Relaxed point defects in Fe3Al2Si3 (P-1)

Each is one defect in a periodic cell, named by the atoms that it adds and removes. Nearby atoms may have rearranged, and its site needn't be the most stable one. Unless it was free, the lattice is the bulk crystal's, which may come from another functional.

One interstitial Pt atom (Al20Fe30PtSi30, charge +4, atomic moments summing to 2.2 μB), loosely relaxed in r2SCAN:
81
Lattice="-7.0456 1.8907 -6.7594 -7.9404 -6.2 0.0763 -7.8177 4.2041 6.8513" pbc="T T T"
Al -9.428 -0.237 -6.404
Si -8.158 1.819 -6.002
Fe -10.435 1.566 -5.151
Fe -5.917 1.559 -5.184
Al -11.464 -0.843 -4.872
Si -13.476 -2.628 -4.394
Pt -14.873 -0.862 -3.999
Fe -11.394 -3.312 -3.919
Fe -16.045 -3.337 -3.834
Si -9.162 0.685 -3.581
Si -4.659 0.67 -3.611
Si -13.669 0.981 -3.387
Si -11.409 1.085 -3.11
Si -6.916 1.139 -3.103
Fe -8.074 -1.053 -2.742
Fe -17.27 -1.133 -2.642
Fe -12.507 -1.04 -2.637
Si -10.318 -1.916 -2.346
Si -5.805 -1.896 -2.316
Si -11.597 4.242 -2.231
Si -15.086 -2.143 -2.032
Al -12.645 -3.572 -1.804
Al -7.943 -3.482 -1.781
Al -9.272 2.595 -1.747
Al -13.753 2.77 -1.695
Fe -14.831 0.199 -1.517
Fe -10.235 0.238 -1.489
Fe -5.678 0.26 -1.528
Si -3.455 0.042 -0.725
Si -12.653 0.111 -0.682
Si -8.016 0.067 -0.713
Al -10.126 -4.077 -0.556
Si -17.168 -0.012 -0.619
Fe -9.215 -1.875 -0.371
Fe -13.817 -1.914 -0.275
Fe -4.668 -1.872 -0.34
Fe -14.977 4.255 -0.285
Fe -18.358 -1.943 -0.228
Al -15.845 2.03 -0.243
Al -11.275 2.035 -0.182
Al -6.683 2.041 -0.179
Al -11.563 -2.009 0.019
Al -6.965 -2.102 0.385
Fe -12.296 -4.338 0.491
Fe -7.865 -4.337 0.495
Al -16.076 -2.205 0.533
Fe -18.111 1.757 0.514
Fe -13.589 1.793 0.49
Fe -8.995 1.804 0.482
Al -12.691 3.992 0.464
Si -5.608 -0.104 0.809
Si -19.3 -0.18 0.9
Si -14.774 -0.147 0.875
Si -10.176 -0.145 0.875
Al -9.842 -2.877 1.648
Fe -7.933 -0.251 1.649
Fe -17.081 -0.366 1.707
Fe -12.532 -0.335 1.651
Al -10.215 3.384 1.936
Al -13.467 -2.732 1.965
Al -14.784 3.389 1.959
Si -7.841 1.891 2.43
Si -3.39 1.711 2.506
Si -16.934 1.786 2.466
Si -12.429 1.812 2.466
Fe -14.684 0.944 2.915
Fe -10.16 0.973 2.887
Fe -5.554 1.002 2.866
Si -15.841 -1.23 3.294
Si -11.302 -1.174 3.289
Si -18.129 -0.89 3.747
Si -13.576 -0.817 3.733
Si -9.02 -0.7 3.713
Fe -6.768 3.221 4.034
Fe -11.342 3.168 4.081
Si -9.074 2.321 4.506
Al -11.287 0.746 5.046
Fe -16.868 -1.727 5.347
Fe -12.34 -1.697 5.33
Si -14.668 -1.91 6.166
Al -13.354 0.131 6.568

One interstitial Pt atom (Al20Fe30PtSi30, charge +2, atomic moments summing to 2.3 μB), loosely relaxed in r2SCAN:
81
Lattice="-7.0456 1.8907 -6.7594 -7.9404 -6.2 0.0763 -7.8177 4.2041 6.8513" pbc="T T T"
Al -9.432 -0.237 -6.393
Si -8.169 1.824 -6.008
Fe -10.451 1.561 -5.156
Fe -5.916 1.557 -5.19
Al -11.477 -0.841 -4.867
Si -13.486 -2.627 -4.382
Pt -14.871 -0.851 -3.988
Fe -11.392 -3.321 -3.917
Fe -16.043 -3.351 -3.83
Si -9.167 0.7 -3.579
Si -4.657 0.684 -3.61
Si -13.664 0.979 -3.386
Si -11.409 1.07 -3.113
Si -6.917 1.125 -3.109
Fe -8.072 -1.046 -2.752
Fe -12.49 -1.026 -2.652
Fe -17.274 -1.122 -2.639
Si -10.321 -1.902 -2.347
Si -5.806 -1.893 -2.316
Si -11.588 4.244 -2.237
Si -15.064 -2.139 -2.041
Al -12.647 -3.555 -1.805
Al -7.942 -3.472 -1.778
Al -9.262 2.601 -1.746
Al -13.749 2.772 -1.696
Fe -14.837 0.204 -1.502
Fe -10.223 0.245 -1.485
Fe -5.674 0.26 -1.532
Si -3.458 0.035 -0.721
Si -12.648 0.09 -0.683
Si -8.015 0.057 -0.702
Al -10.128 -4.078 -0.557
Si -17.168 -0.012 -0.618
Fe -9.22 -1.878 -0.371
Fe -13.822 -1.924 -0.267
Fe -4.674 -1.877 -0.342
Fe -14.98 4.251 -0.288
Fe -18.361 -1.946 -0.223
Al -15.846 2.031 -0.248
Al -11.276 2.029 -0.194
Al -6.687 2.039 -0.182
Al -11.564 -2.008 0.033
Al -6.975 -2.113 0.407
Fe -7.863 -4.352 0.483
Fe -12.296 -4.34 0.489
Al -16.076 -2.201 0.528
Fe -18.112 1.761 0.514
Fe -13.585 1.79 0.486
Fe -8.995 1.812 0.481
Al -12.689 3.988 0.468
Si -5.618 -0.104 0.805
Si -19.298 -0.178 0.898
Si -14.766 -0.152 0.879
Si -10.18 -0.137 0.866
Al -9.831 -2.882 1.647
Fe -7.929 -0.228 1.646
Fe -17.081 -0.363 1.709
Fe -12.528 -0.331 1.663
Al -10.218 3.381 1.932
Al -13.467 -2.729 1.962
Al -14.783 3.387 1.955
Si -7.842 1.898 2.43
Si -3.381 1.701 2.508
Si -16.935 1.789 2.466
Si -12.425 1.809 2.464
Fe -14.685 0.941 2.921
Fe -10.158 0.972 2.892
Fe -5.551 1.001 2.87
Si -15.841 -1.222 3.3
Si -11.299 -1.171 3.293
Si -18.129 -0.896 3.744
Si -13.572 -0.826 3.726
Si -9.019 -0.715 3.707
Fe -6.766 3.224 4.029
Fe -11.344 3.174 4.077
Si -9.079 2.319 4.506
Al -11.289 0.75 5.046
Fe -16.872 -1.733 5.341
Fe -12.342 -1.695 5.335
Si -14.67 -1.914 6.163
Al -13.36 0.131 6.566

One interstitial Pt atom (Al20Fe30PtSi30), loosely relaxed in r2SCAN:
81
Lattice="-7.0456 1.8907 -6.7594 -7.9404 -6.2 0.0763 -7.8177 4.2041 6.8513" pbc="T T T"
Al -9.423 -0.207 -6.456
Si -8.133 1.811 -5.981
Fe -5.913 1.572 -5.173
Fe -10.442 1.596 -5.139
Al -11.237 -0.881 -4.749
Si -13.766 -2.622 -4.179
Fe -11.451 -3.35 -3.855
Fe -16.027 -3.354 -3.831
Si -4.67 0.734 -3.567
Si -9.216 0.731 -3.533
Si -13.807 0.886 -3.363
Si -11.493 1.135 -3.096
Si -6.949 1.09 -3.113
Fe -17.211 -1.08 -2.685
Fe -8.098 -1.063 -2.715
Fe -12.637 -1.082 -2.622
Si -10.449 -1.95 -2.264
Si -11.555 4.259 -2.288
Si -14.965 -1.957 -2.199
Al -8.177 -3.634 -1.885
Al -9.223 2.691 -1.783
Al -12.609 -3.525 -1.704
Al -13.745 2.75 -1.701
Fe -10.306 0.242 -1.505
Fe -5.736 0.215 -1.515
Fe -14.848 0.204 -1.447
Si -3.491 0.061 -0.738
Si -8.183 0.181 -0.721
Si -17.158 0 -0.63
Si -12.613 0.007 -0.645
Al -7.03 -1.867 -0.512
Fe -4.619 -1.879 -0.385
Fe -9.324 -1.882 -0.342
Al -11.309 2.071 -0.304
Fe -14.979 4.243 -0.278
Al -10.132 -4.119 -0.215
Al -5.557 -4.062 -0.173
Fe -18.371 -1.92 -0.24
Fe -13.819 -1.932 -0.238
Al -15.839 2.024 -0.23
Al -6.724 2.043 -0.205
Fe -7.875 -4.389 0.39
Fe -4.455 1.803 0.443
Al -16.09 -2.171 0.457
Al -11.543 -2.169 0.459
Fe -18.099 1.755 0.539
Fe -13.564 1.786 0.482
Fe -9.056 1.85 0.468
Al -12.696 4.002 0.47
Si -19.33 -0.158 0.918
Si -5.654 -0.176 0.877
Si -14.771 -0.148 0.882
Si -10.235 -0.124 0.856
Pt -6.518 -2.456 1.623
Fe -8.031 -0.228 1.646
Fe -17.108 -0.376 1.72
Fe -12.555 -0.353 1.691
Al -8.995 -2.761 1.909
Al -10.223 3.416 1.913
Al -13.595 -2.768 1.996
Al -14.795 3.367 1.959
Si -12.351 1.803 2.375
Si -7.887 1.863 2.441
Si -11.225 -4.334 2.475
Si -16.956 1.757 2.514
Fe -14.714 0.923 2.902
Fe -10.164 0.959 2.905
Fe -5.583 1.015 2.888
Si -15.865 -1.304 3.255
Si -11.331 -1.225 3.282
Si -9.057 -0.842 3.678
Si -18.149 -0.889 3.764
Si -13.605 -0.808 3.767
Fe -6.795 3.212 4.049
Fe -11.352 3.174 4.052
Si -13.51 2.295 4.378
Si -9.09 2.3 4.513
Al -11.3 0.692 5.052
Fe -16.921 -1.749 5.345
Fe -12.347 -1.688 5.335
Si -14.671 -1.902 6.163

One interstitial Pt atom (Al20Fe30PtSi30, charge +1, atomic moments summing to 1 μB), loosely relaxed in r2SCAN:
81
Lattice="-7.0456 1.8907 -6.7594 -7.9404 -6.2 0.0763 -7.8177 4.2041 6.8513" pbc="T T T"
Al -9.422 -0.207 -6.457
Si -8.128 1.811 -5.982
Fe -5.913 1.576 -5.171
Fe -10.45 1.592 -5.141
Al -11.229 -0.884 -4.734
Si -13.756 -2.627 -4.173
Fe -11.447 -3.35 -3.854
Fe -16.02 -3.345 -3.835
Si -4.668 0.731 -3.568
Si -9.216 0.731 -3.537
Si -13.804 0.892 -3.347
Si -11.491 1.14 -3.091
Si -6.947 1.092 -3.116
Fe -17.217 -1.084 -2.68
Fe -8.1 -1.065 -2.715
Fe -12.65 -1.078 -2.633
Si -10.453 -1.947 -2.263
Si -11.558 4.256 -2.283
Si -14.97 -1.956 -2.192
Al -8.18 -3.637 -1.894
Al -9.226 2.692 -1.782
Al -12.61 -3.525 -1.708
Al -13.747 2.752 -1.696
Fe -10.308 0.24 -1.508
Fe -5.741 0.214 -1.512
Fe -14.849 0.201 -1.442
Si -3.491 0.063 -0.741
Si -8.186 0.19 -0.737
Si -17.158 0.002 -0.626
Si -12.615 0.01 -0.647
Al -7.03 -1.863 -0.54
Fe -4.638 -1.888 -0.368
Fe -9.314 -1.88 -0.337
Al -11.31 2.071 -0.3
Fe -14.981 4.244 -0.274
Al -10.13 -4.12 -0.22
Fe -18.369 -1.921 -0.239
Fe -13.819 -1.93 -0.239
Al -15.838 2.023 -0.222
Al -6.723 2.051 -0.205
Fe -7.865 -4.374 0.392
Fe -4.448 1.811 0.44
Al -16.091 -2.17 0.459
Al -11.545 -2.163 0.451
Fe -18.106 1.761 0.541
Fe -13.563 1.785 0.484
Fe -9.053 1.844 0.47
Al -12.697 4.002 0.47
Si -10.247 -0.117 0.849
Si -19.326 -0.164 0.923
Si -14.771 -0.15 0.886
Si -5.64 -0.149 0.871
Pt -6.518 -2.442 1.609
Fe -8.014 -0.262 1.632
Fe -17.108 -0.375 1.72
Fe -12.554 -0.352 1.691
Al -9.029 -2.771 1.912
Al -10.222 3.415 1.917
Al -13.595 -2.764 1.996
Al -14.794 3.365 1.959
Si -12.348 1.804 2.373
Si -7.882 1.866 2.441
Si -11.231 -4.335 2.478
Si -16.952 1.754 2.512
Fe -14.711 0.923 2.902
Fe -10.157 0.952 2.901
Fe -5.581 1.016 2.885
Si -15.865 -1.308 3.252
Si -11.334 -1.23 3.28
Si -9.061 -0.841 3.698
Si -18.147 -0.889 3.764
Si -13.605 -0.808 3.768
Fe -11.355 3.172 4.061
Fe -6.796 3.212 4.051
Si -13.506 2.294 4.366
Si -9.088 2.297 4.514
Al -11.299 0.69 5.049
Fe -16.921 -1.749 5.349
Fe -12.345 -1.69 5.338
Si -14.674 -1.908 6.162
Al -13.367 0.124 6.668

One interstitial Pt atom (Al20Fe30PtSi30, charge +3, atomic moments summing to 1.1 μB), loosely relaxed in r2SCAN:
81
Lattice="-7.0456 1.8907 -6.7594 -7.9404 -6.2 0.0763 -7.8177 4.2041 6.8513" pbc="T T T"
Al -9.428 -0.237 -6.399
Si -8.163 1.824 -6.004
Fe -10.432 1.571 -5.156
Fe -5.92 1.562 -5.181
Al -11.471 -0.838 -4.867
Si -13.482 -2.622 -4.384
Pt -14.897 -0.86 -4.002
Fe -11.393 -3.316 -3.919
Fe -16.046 -3.341 -3.83
Si -9.164 0.69 -3.58
Si -4.658 0.68 -3.608
Si -13.664 0.969 -3.391
Si -11.406 1.076 -3.112
Si -6.917 1.134 -3.104
Fe -8.073 -1.051 -2.748
Fe -12.506 -1.025 -2.653
Fe -17.275 -1.137 -2.642
Si -10.323 -1.899 -2.348
Si -5.804 -1.895 -2.316
Si -11.596 4.243 -2.233
Si -15.064 -2.143 -2.041
Al -12.648 -3.558 -1.808
Al -7.943 -3.478 -1.78
Al -9.265 2.593 -1.744
Al -13.753 2.766 -1.697
Fe -14.829 0.195 -1.519
Fe -10.222 0.247 -1.488
Fe -5.677 0.26 -1.528
Si -3.456 0.042 -0.723
Si -12.646 0.096 -0.683
Si -8.016 0.065 -0.711
Al -10.127 -4.073 -0.562
Si -17.166 -0.014 -0.621
Fe -9.217 -1.874 -0.369
Fe -13.826 -1.924 -0.27
Fe -4.67 -1.874 -0.339
Fe -14.978 4.255 -0.283
Fe -18.359 -1.945 -0.227
Al -15.842 2.027 -0.244
Al -11.274 2.029 -0.187
Al -6.684 2.04 -0.178
Al -11.568 -2.004 0.02
Al -6.966 -2.103 0.39
Fe -12.295 -4.335 0.49
Fe -7.864 -4.339 0.492
Al -16.075 -2.205 0.534
Fe -18.11 1.758 0.514
Fe -13.585 1.79 0.486
Fe -8.993 1.806 0.485
Al -12.691 3.991 0.465
Si -5.607 -0.103 0.809
Si -19.298 -0.18 0.901
Si -14.765 -0.153 0.878
Si -10.185 -0.142 0.87
Al -9.853 -2.885 1.641
Fe -7.934 -0.25 1.648
Fe -17.079 -0.365 1.706
Fe -12.526 -0.331 1.662
Al -10.216 3.382 1.934
Al -13.471 -2.726 1.964
Al -14.782 3.387 1.957
Si -7.84 1.889 2.433
Si -3.394 1.707 2.509
Si -16.935 1.785 2.467
Si -12.426 1.81 2.465
Fe -14.684 0.943 2.919
Fe -10.158 0.973 2.891
Fe -5.555 0.996 2.869
Si -15.839 -1.228 3.296
Si -11.301 -1.175 3.292
Si -18.128 -0.892 3.745
Si -13.573 -0.822 3.729
Si -9.017 -0.7 3.713
Fe -6.767 3.222 4.033
Fe -11.342 3.175 4.079
Si -9.074 2.324 4.506
Al -11.288 0.749 5.047
Fe -16.868 -1.726 5.344
Fe -12.341 -1.698 5.335
Si -14.668 -1.911 6.166
Al -13.355 0.13 6.573
